Relaxed structures from a DFT study of the etch step (*Si)(*SiH)2SiF + HCl(g) → (*Si)(*SiH)SiClF + *SiH2 (HCl breaking the Si-Si chain bond) on Si(110), with one H on each top Si atom

They can include metastable forms, forms that only their symmetry keeps from distorting, and reference structures, such as a clean host or a free molecule. Many lattices were held, and may come from another functional. Learned potentials proposed many of the starting structures, and made any amorphous part.

A slab (1 Cl, 1 F, 24 H and 60 Si atoms), relaxed in r2SCAN+rVV10 with the first 24 atoms held:
86
Lattice="11.531 0 0 0 10.8715 0 0 0 27.5" pbc="T T F"
H 0 0.874 6
H 3.844 0.874 6
H 7.687 0.874 6
H 1.922 3.203 6
H 5.766 3.203 6
H 9.609 3.203 6
H 0 6.309 6
H 3.844 6.309 6
H 7.687 6.309 6
H 1.922 8.639 6
H 5.766 8.639 6
H 9.609 8.639 6
Si 0 0 7.214
Si 3.844 0 7.214
Si 7.687 0 7.214
Si 1.922 4.077 7.214
Si 5.766 4.077 7.214
Si 9.609 4.077 7.214
Si 0 5.436 7.214
Si 3.844 5.436 7.214
Si 7.687 5.436 7.214
Si 1.922 9.513 7.214
Si 5.766 9.513 7.214
Si 9.609 9.513 7.214
Si 0 1.359 9.126
Si 3.843 1.359 9.127
Si 7.688 1.359 9.127
Si 1.921 2.717 9.126
Si 5.765 2.715 9.123
Si 9.61 2.717 9.126
Si 0 6.795 9.126
Si 3.842 6.798 9.123
Si 7.688 6.798 9.123
Si 1.921 8.155 9.127
Si 5.764 8.155 9.126
Si 9.61 8.155 9.127
Si 0.001 0 11.044
Si 3.844 0.002 11.047
Si 7.687 0.001 11.046
Si 1.921 4.075 11.044
Si 5.765 4.082 11.034
Si 9.61 4.076 11.043
Si 0.001 5.435 11.043
Si 3.842 5.435 11.036
Si 7.688 5.434 11.035
Si 1.923 9.513 11.044
Si 5.765 9.515 11.044
Si 9.609 9.515 11.043
Si 7.684 6.801 12.946
Si 0.001 1.358 12.964
Si 3.843 1.358 12.968
Si 7.687 1.359 12.967
Si 1.922 2.718 12.963
Si 5.765 2.721 12.952
Si 9.61 2.716 12.961
Si 0.001 6.794 12.959
Si 3.846 6.792 12.952
Si 1.923 8.152 12.961
Si 5.762 8.156 12.964
Si 9.611 8.154 12.96
Si 7.698 5.424 14.849
Si 1.92 4.085 14.873
Si 5.759 4.101 14.855
Si 9.618 4.082 14.871
Si 0.003 5.43 14.87
Si 3.832 5.439 14.875
Si 1.925 9.518 14.87
Si 5.766 9.519 14.876
Si 9.608 9.52 14.869
Si 0.001 10.858 14.87
Si 3.844 10.863 14.879
Si 7.687 10.863 14.877
H 0 0.857 16.083
H 3.841 0.864 16.09
H 7.691 0.863 16.089
H 1.919 3.216 16.087
H 9.607 3.216 16.088
H 3.827 6.33 16.072
H 7.718 6.325 16.051
H 11.53 6.302 16.084
H 1.921 8.644 16.082
H 5.767 8.639 16.086
H 9.609 8.644 16.08
F 5.774 3.131 16.152
H 6.588 6.14 17.536
Cl 5.799 5.959 18.535

A slab (1 Cl, 1 F, 24 H and 60 Si atoms), relaxed in r2SCAN+rVV10 with the first 24 atoms held:
86
Lattice="11.531 0 0 0 10.8715 0 0 0 27.5" pbc="T T F"
H 0 0.874 6
H 3.844 0.874 6
H 7.687 0.874 6
H 1.922 3.203 6
H 5.766 3.203 6
H 9.609 3.203 6
H 0 6.309 6
H 3.844 6.309 6
H 7.687 6.309 6
H 1.922 8.639 6
H 5.766 8.639 6
H 9.609 8.639 6
Si 0 0 7.214
Si 3.844 0 7.214
Si 7.687 0 7.214
Si 1.922 4.077 7.214
Si 5.766 4.077 7.214
Si 9.609 4.077 7.214
Si 0 5.436 7.214
Si 3.844 5.436 7.214
Si 7.687 5.436 7.214
Si 1.922 9.513 7.214
Si 5.766 9.513 7.214
Si 9.609 9.513 7.214
Si -0.001 1.359 9.126
Si 3.843 1.359 9.127
Si 7.687 1.359 9.127
Si 1.921 2.717 9.126
Si 5.765 2.716 9.123
Si 9.608 2.717 9.125
Si 0 6.796 9.125
Si 3.844 6.797 9.124
Si 7.687 6.797 9.125
Si 1.921 8.154 9.126
Si 5.766 8.155 9.126
Si 9.609 8.154 9.126
Si 3.843 0 11.045
Si 7.687 0.001 11.045
Si 11.529 0.001 11.044
Si 1.92 4.078 11.042
Si 5.765 4.083 11.036
Si 9.608 4.077 11.041
Si 3.842 5.436 11.04
Si 7.688 5.437 11.042
Si 11.529 5.436 11.042
Si 1.92 9.515 11.042
Si 5.766 9.514 11.045
Si 9.608 9.512 11.044
Si 5.766 2.712 12.949
Si 3.839 1.358 12.964
Si 7.691 1.358 12.965
Si 11.529 1.361 12.961
Si 1.92 2.72 12.96
Si 9.608 2.722 12.959
Si 3.844 6.801 12.953
Si 7.684 6.794 12.961
Si 11.529 6.793 12.96
Si 1.917 8.155 12.959
Si 5.766 8.158 12.967
Si 9.608 8.153 12.963
Si 5.761 4.113 14.832
Si 1.916 4.085 14.871
Si 9.613 4.08 14.875
Si 3.829 5.439 14.868
Si 7.698 5.433 14.882
Si 11.528 5.429 14.871
Si 1.918 9.521 14.867
Si 5.764 9.526 14.876
Si 9.607 9.521 14.872
Si 3.839 10.863 14.874
Si 7.687 10.865 14.877
Si 11.528 10.863 14.868
H 3.833 0.866 16.085
H 7.693 0.87 16.087
H 11.53 0.863 16.082
H 1.92 3.215 16.085
H 9.621 3.197 16.078
H 0 6.303 16.082
H 3.843 6.313 16.08
H 7.68 6.311 16.09
H 1.916 8.646 16.079
H 9.611 8.647 16.083
H 5.764 8.65 16.087
F 5.746 3.143 16.155
H 6.868 3.3 17.706
Cl 7.72 3.583 18.628

A slab (1 Cl, 1 F, 24 H and 60 Si atoms), relaxed in r2SCAN+rVV10 with the first 24 atoms held:
86
Lattice="11.531 0 0 0 10.8715 0 0 0 27.5" pbc="T T F"
H 0 0.874 6
H 3.844 0.874 6
H 7.687 0.874 6
H 1.922 3.203 6
H 5.766 3.203 6
H 9.609 3.203 6
H 0 6.309 6
H 3.844 6.309 6
H 7.687 6.309 6
H 1.922 8.639 6
H 5.766 8.639 6
H 9.609 8.639 6
Si 0 0 7.214
Si 3.844 0 7.214
Si 7.687 0 7.214
Si 1.922 4.077 7.214
Si 5.766 4.077 7.214
Si 9.609 4.077 7.214
Si 0 5.436 7.214
Si 3.844 5.436 7.214
Si 7.687 5.436 7.214
Si 1.922 9.513 7.214
Si 5.766 9.513 7.214
Si 9.609 9.513 7.214
Si 0.001 1.359 9.125
Si 3.845 1.359 9.125
Si 7.689 1.359 9.127
Si 1.923 2.717 9.126
Si 5.767 2.716 9.124
Si 9.611 2.718 9.127
Si 0.001 6.795 9.126
Si 3.844 6.797 9.125
Si 7.689 6.797 9.124
Si 1.922 8.154 9.127
Si 5.767 8.153 9.125
Si 9.611 8.153 9.126
Si 1.924 4.078 11.042
Si 5.768 4.084 11.036
Si 9.613 4.078 11.044
Si 0.004 5.437 11.046
Si 3.845 5.438 11.042
Si 7.692 5.437 11.041
Si 1.925 9.512 11.046
Si 5.769 9.511 11.044
Si 9.613 9.511 11.044
Si 0.003 10.87 11.041
Si 3.847 10.869 11.04
Si 7.691 10.869 11.045
Si 5.77 2.715 12.948
Si 0.001 1.357 12.957
Si 3.849 1.355 12.956
Si 7.692 1.356 12.964
Si 1.926 2.711 12.954
Si 9.612 2.718 12.96
Si 0.006 6.797 12.965
Si 3.847 6.8 12.959
Si 7.688 6.794 12.959
Si 1.924 8.162 12.972
Si 5.77 8.155 12.966
Si 9.612 8.152 12.964
Si 5.772 4.093 14.849
Si 1.926 4.086 14.856
Si 9.616 4.08 14.873
Si 0.003 5.425 14.872
Si 3.846 5.431 14.87
Si 7.699 5.429 14.875
Si 1.928 9.534 14.884
Si 5.772 9.523 14.874
Si 9.612 9.52 14.871
Si 3.855 10.868 14.87
Si 7.693 10.864 14.877
Si 11.53 10.866 14.867
H 3.876 0.886 16.068
H 7.696 0.867 16.086
H 11.509 0.881 16.068
H 1.925 3.212 16.074
H 9.62 3.208 16.087
H 0.013 6.292 16.088
H 3.843 6.3 16.086
H 7.691 6.304 16.086
H 5.766 8.649 16.086
H 9.62 8.648 16.084
H 1.926 8.661 16.096
F 5.762 3.136 16.158
H 2.072 1.835 17.514
Cl 1.867 1.104 18.55

A slab (1 Cl, 1 F, 24 H and 60 Si atoms), relaxed in r2SCAN+rVV10 with the first 24 atoms held:
86
Lattice="11.531 0 0 0 10.8715 0 0 0 27.5" pbc="T T F"
H 0 0.874 6
H 3.844 0.874 6
H 7.687 0.874 6
H 1.922 3.203 6
H 5.766 3.203 6
H 9.609 3.203 6
H 0 6.309 6
H 3.844 6.309 6
H 7.687 6.309 6
H 1.922 8.639 6
H 5.766 8.639 6
H 9.609 8.639 6
Si 0 0 7.214
Si 3.844 0 7.214
Si 7.687 0 7.214
Si 1.922 4.077 7.214
Si 5.766 4.077 7.214
Si 9.609 4.077 7.214
Si 0 5.436 7.214
Si 3.844 5.436 7.214
Si 7.687 5.436 7.214
Si 1.922 9.513 7.214
Si 5.766 9.513 7.214
Si 9.609 9.513 7.214
Si 0 1.359 9.126
Si 3.844 1.359 9.127
Si 7.689 1.359 9.127
Si 1.922 2.717 9.127
Si 5.766 2.715 9.123
Si 9.61 2.717 9.125
Si 0 6.796 9.125
Si 3.843 6.797 9.124
Si 7.687 6.797 9.125
Si 1.921 8.154 9.126
Si 5.766 8.155 9.126
Si 9.61 8.154 9.127
Si 0.001 -0.001 11.044
Si 3.846 -0.001 11.045
Si 7.69 -0.001 11.045
Si 1.922 4.078 11.043
Si 5.767 4.083 11.034
Si 9.611 4.078 11.039
Si 0.001 5.437 11.042
Si 3.844 5.436 11.04
Si 7.69 5.436 11.042
Si 1.923 9.514 11.043
Si 5.768 9.513 11.046
Si 9.61 9.511 11.046
Si 5.768 2.71 12.944
Si 0.001 1.36 12.961
Si 3.842 1.357 12.964
Si 7.695 1.358 12.964
Si 1.923 2.719 12.961
Si 9.613 2.722 12.957
Si 0.001 6.794 12.961
Si 3.848 6.799 12.954
Si 7.687 6.79 12.963
Si 1.922 8.154 12.96
Si 5.77 8.156 12.968
Si 9.61 8.152 12.965
Si 5.764 4.107 14.829
Si 1.92 4.084 14.872
Si 9.621 4.076 14.873
Si 0.002 5.429 14.871
Si 3.835 5.435 14.869
Si 7.703 5.426 14.884
Si 1.924 9.521 14.869
Si 5.769 9.526 14.876
Si 9.612 9.521 14.872
Si 0.002 10.862 14.869
Si 3.845 10.863 14.875
Si 7.692 10.867 14.877
H 0.003 0.862 16.083
H 3.839 0.866 16.085
H 7.697 0.872 16.087
F 5.742 3.127 16.146
H 1.923 3.214 16.086
H 9.634 3.19 16.072
H 0.002 6.301 16.083
H 3.855 6.304 16.084
H 7.684 6.305 16.091
H 1.921 8.646 16.08
H 9.614 8.648 16.085
H 5.769 8.651 16.087
H 6.893 3.235 17.666
Cl 7.761 3.521 18.572

A slab (1 Cl, 1 F, 24 H and 60 Si atoms), relaxed in r2SCAN+rVV10 with the first 24 atoms held:
86
Lattice="11.531 0 0 0 10.8715 0 0 0 27.5" pbc="T T F"
H 0 0.874 6
H 3.844 0.874 6
H 7.687 0.874 6
H 1.922 3.203 6
H 5.766 3.203 6
H 9.609 3.203 6
H 0 6.309 6
H 3.844 6.309 6
H 7.687 6.309 6
H 1.922 8.639 6
H 5.766 8.639 6
H 9.609 8.639 6
Si 0 0 7.214
Si 3.844 0 7.214
Si 7.687 0 7.214
Si 1.922 4.077 7.214
Si 5.766 4.077 7.214
Si 9.609 4.077 7.214
Si 0 5.436 7.214
Si 3.844 5.436 7.214
Si 7.687 5.436 7.214
Si 1.922 9.513 7.214
Si 5.766 9.513 7.214
Si 9.609 9.513 7.214
Si 0.015 1.374 9.113
Si 3.848 1.362 9.133
Si 7.678 1.366 9.123
Si 1.933 2.724 9.125
Si 9.609 2.707 9.116
Si 3.846 6.785 9.136
Si 7.679 6.792 9.12
Si 11.529 6.791 9.12
Si 1.922 8.145 9.119
Si 5.76 8.154 9.124
Si 9.606 8.153 9.122
Si 5.766 2.73 9.157
Si 0.021 0.03 11.028
Si 7.672 0.02 11.045
Si 9.605 4.057 11.03
Si 7.693 5.422 11.029
Si 11.526 5.408 11.018
Si 1.921 9.508 11.027
Si 5.752 9.526 11.032
Si 9.623 9.58 10.989
Si 3.828 0.005 11.055
Si 1.924 4.057 11.06
Si 5.763 4.059 11.126
Si 3.845 5.413 11.056
Si 7.77 6.907 12.833
Si 11.518 6.805 12.889
Si 1.927 8.108 12.91
Si 5.786 8.146 12.924
Si 9.668 8.241 12.881
Si 3.808 1.296 13.027
Si 7.675 1.341 12.998
Si 11.526 1.361 12.971
Si 1.915 2.721 13.004
Si 9.591 2.709 12.959
Si 3.872 6.772 12.963
Si 5.731 2.666 13.067
H 6.492 5 14.518
Si 9.582 4.112 14.836
Si 11.461 5.492 14.812
Si 7.831 5.64 14.757
Si 1.876 9.415 14.832
Si 1.821 4.149 14.882
Si 3.75 5.487 14.932
Si 5.777 9.449 14.859
Si 9.622 9.511 14.85
Si 3.807 10.706 14.897
Si 0.013 10.839 14.862
Si 7.682 10.816 14.887
Si 5.252 3.697 15.175
F 4.187 2.63 15.79
H 7.702 6.45 15.997
H 11.441 6.37 16.021
H 1.821 8.528 16.033
H 5.81 8.545 16.048
H 9.639 8.58 16.019
H 0.055 0.822 16.087
H 7.679 0.801 16.108
H 1.725 3.329 16.121
H 9.574 3.305 16.088
H 3.755 6.388 16.122
H 3.747 0.499 16.22
Cl 6.55 3.597 16.806
